Relaxed structures: Fm-3m InTe(111) on Pm-3m AuZn(111)

1 cell of InTe(111) on 1 of AuZn(111), with [01-1] along [10-1]; the film is strained by +1.3% and +1.3% in the plane and −1.5% along its normal. The learned potential PET-MAD placed the film on the substrate, for up to three pairs of terminations. DFT then relaxed up to 6 Å on each side of the interface, with the rest of the substrate held and the rest of the film rigid, and the same atoms of each slab alone.

The interface (7 Au, 4 In, 4 Te and 7 Zn atoms), relaxed in r2SCAN+rVV10:
22
Lattice="4.4404 0 0 -2.2202 3.8455 0 0 0 38.4" pbc="T T F"
Zn 2.223 1.278 6.624
Au -2.218 3.841 7.208
Zn 0.003 2.56 7.959
Au 2.218 1.274 9.27
Zn 2.218 3.841 9.987
Au -0.003 2.559 10.881
Zn 2.22 1.282 11.855
Au 0 0 12.762
Zn -0.026 2.583 13.581
Au 2.196 1.304 14.562
Zn 4.437 0.002 15.449
Au -0.009 2.558 16.259
Zn 2.19 1.25 17.308
Au 2.166 3.802 18.126
In -0.046 2.504 19.431
Te 2.286 1.09 21.548
In 2.266 3.676 23.163
Te 0.053 2.373 25.001
In 2.273 1.091 26.764
Te 2.269 3.656 28.406
In 0.067 2.362 30.491
Te 2.285 1.079 31.842

The slab of Pm-3m AuZn(111) alone (7 Au and 7 Zn atoms), relaxed in r2SCAN+rVV10:
14
Lattice="4.4404 0 0 -2.2202 3.8455 0 0 0 25.6" pbc="T T F"
Zn 2.223 1.278 7.16
Au -2.218 3.841 7.743
Zn 0.003 2.56 8.495
Au 2.218 1.274 9.805
Zn 2.218 3.841 10.523
Au -0.003 2.559 11.417
Zn 2.22 1.282 12.391
Au 0 0 13.297
Zn 0.001 2.565 14.234
Au 2.217 1.286 15.147
Zn 4.426 0.011 15.869
Au -0.093 2.619 17.055
Zn 2.135 1.333 18.013
Au 4.364 0.046 18.411

The strained slab of Fm-3m InTe(111) alone (4 In and 4 Te atoms), relaxed in r2SCAN+rVV10:
8
Lattice="4.4404 0 0 -2.2202 3.8455 0 0 0 25.6" pbc="T T F"
In -0.044 2.433 6.628
Te 2.217 1.127 8.508
In 2.205 3.697 10.305
Te -0.009 2.412 12.118
In 2.211 1.13 13.88
Te 2.206 3.695 15.523
In 0.005 2.401 17.607
Te 2.222 1.118 18.959

The interface (7 Au, 4 In, 4 Te and 7 Zn atoms), relaxed in r2SCAN+rVV10:
22
Lattice="4.4404 0 0 -2.2202 3.8455 0 0 0 40.32" pbc="T T F"
Au 0.002 2.559 7.447
Zn 2.222 1.279 7.853
Au 2.221 3.841 8.823
Zn -0.006 2.561 9.997
Au 2.215 1.279 10.732
Zn 4.437 0.001 11.634
Au 0 2.564 12.594
Zn 2.22 1.282 13.5
Au 0.006 0.008 14.377
Zn 0.033 2.559 15.353
Au 2.266 1.286 16.126
Zn 2.21 3.816 17.171
Au 0.003 2.521 18.098
Zn 2.141 1.165 18.751
In -0.801 2.184 20.728
Te 1.255 0.799 22.337
In 1.454 3.345 24.334
Te -0.816 2.034 26.119
In 1.404 0.752 27.882
Te 1.399 3.317 29.524
In -0.802 2.023 31.609
Te 1.415 0.74 32.96

The slab of Pm-3m AuZn(111) alone (7 Au and 7 Zn atoms), relaxed in r2SCAN+rVV10:
14
Lattice="4.4404 0 0 -2.2202 3.8455 0 0 0 25.6" pbc="T T F"
Au 0.002 2.559 7.198
Zn 2.222 1.279 7.604
Au 2.221 3.841 8.574
Zn -0.006 2.561 9.748
Au 2.215 1.279 10.483
Zn 4.437 0.001 11.385
Au 0 2.564 12.345
Zn 2.22 1.282 13.252
Au 2.209 3.822 14.252
Zn -0.004 2.549 15.151
Au 2.225 1.267 15.79
Zn -0.046 0.869 17.468
Au -0.055 3.412 18.043
Zn 2.179 2.209 18.316

The interface (7 Au, 4 In, 4 Te and 7 Zn atoms), relaxed in r2SCAN+rVV10:
22
Lattice="4.4404 0 0 -2.2202 3.8455 0 0 0 40.32" pbc="T T F"
Au 0.002 2.559 7.064
Zn 2.222 1.279 7.47
Au 2.221 3.841 8.44
Zn -0.006 2.561 9.614
Au 2.215 1.279 10.35
Zn 4.437 0.001 11.251
Au 0 2.564 12.211
Zn 2.22 1.282 13.117
Au 4.425 0.001 14.108
Zn 0.002 2.557 14.909
Au 2.228 1.276 15.733
Zn 0.009 0.068 16.953
Au 0.004 2.651 17.625
Zn 2.231 1.391 18.357
Te 2.197 1.262 20.927
In 2.19 3.824 22.429
Te 0 2.531 24.291
In 2.219 1.245 26.033
Te 2.219 3.809 27.796
In 0.002 2.527 29.583
Te 2.219 1.246 31.366
In 2.221 3.815 33.273

The strained slab of Fm-3m InTe(111) alone (4 In and 4 Te atoms), relaxed in r2SCAN+rVV10:
8
Lattice="4.4404 0 0 -2.2202 3.8455 0 0 0 25.6" pbc="T T F"
Te 2.137 1.296 6.646
In 4.349 0.019 8.014
Te 0.008 2.525 10.082
In 2.203 1.259 11.721
Te 2.203 3.822 13.484
In -0.014 2.541 15.271
Te 2.203 1.259 17.055
In 2.204 3.828 18.961
